Relaxed point defects in KGaTe2 (I4/mcm)

Each is one defect in a periodic cell, named by the atoms that it adds and removes. Nearby atoms may have rearranged, and its site needn't be the most stable one. Unless it was free, the lattice is the bulk crystal's, which may come from another functional.

One Ga vacancy (Ga15K16Te32, net moment 1 μB), relaxed in r2SCAN+rVV10:
63
Lattice="0 0 13.901 8.5134 -8.5134 -6.9505 8.5134 8.5134 6.9505" pbc="T T T"
K 8.566 -8.42 -5.177
Te 9.917 -5.661 -3.36
Ga 8.513 -4.257 -1.72
K 12.771 -4.251 -1.725
Te 7.066 -5.704 0.001
Te 9.961 -2.809 0.001
Te 5.694 -1.438 -0.017
Te 14.245 -1.346 0.012
Ga 8.513 -4.257 1.629
Ga 4.275 -0.018 1.718
K 8.541 0.05 1.713
Ga 12.787 0.017 1.76
Te 9.968 -5.712 3.329
Te 7.058 -2.802 3.329
Te 2.833 -1.409 3.463
Te 11.342 -1.428 3.464
Te 5.666 1.424 3.463
Te 14.184 1.414 3.513
Te 9.937 2.844 3.479
Ga 8.513 -4.257 4.888
K 8.549 -8.463 5.206
K 12.72 -4.292 5.206
K 4.307 -4.221 5.206
K 8.478 -0.05 5.206
Ga 4.234 0.023 5.201
Ga 12.748 -0.022 5.214
K 17.021 -0.001 5.225
Ga 8.513 4.257 5.216
K 12.769 4.251 5.225
Te 5.65 -1.394 6.924
Te 2.819 1.438 6.933
Te 14.116 -1.475 6.963
Te 11.295 1.346 6.963
Te 7.108 2.828 6.953
Te 9.918 5.686 6.953
Te 7.514 -5.256 7.112
Te 9.513 -3.257 7.112
K 12.676 -4.31 8.724
K 4.35 -4.204 8.724
K 8.46 -0.094 8.724
Ga 4.239 0.018 8.669
Ga 12.753 -0.017 8.71
K 12.72 4.229 8.663
K 4.307 4.284 8.663
Ga 8.513 4.257 8.691
Te 2.848 -1.424 10.414
Te 5.681 1.409 10.414
Te 14.198 1.428 10.414
Te 9.926 2.833 10.43
Te 7.101 5.68 10.43
Te 7.109 -2.853 10.541
Te 11.356 -1.414 10.464
Ga 4.279 -0.023 12.151
K 8.519 0.001 12.176
Ga 12.792 0.022 12.165
Ga 8.513 4.257 12.166
Te 2.863 1.394 13.875
Te 11.424 1.475 13.913
Te 7.084 2.852 13.903
Te 9.942 5.662 13.903
Ga 8.513 4.257 15.642
K 8.486 8.463 15.614
Te 7.09 5.669 17.38
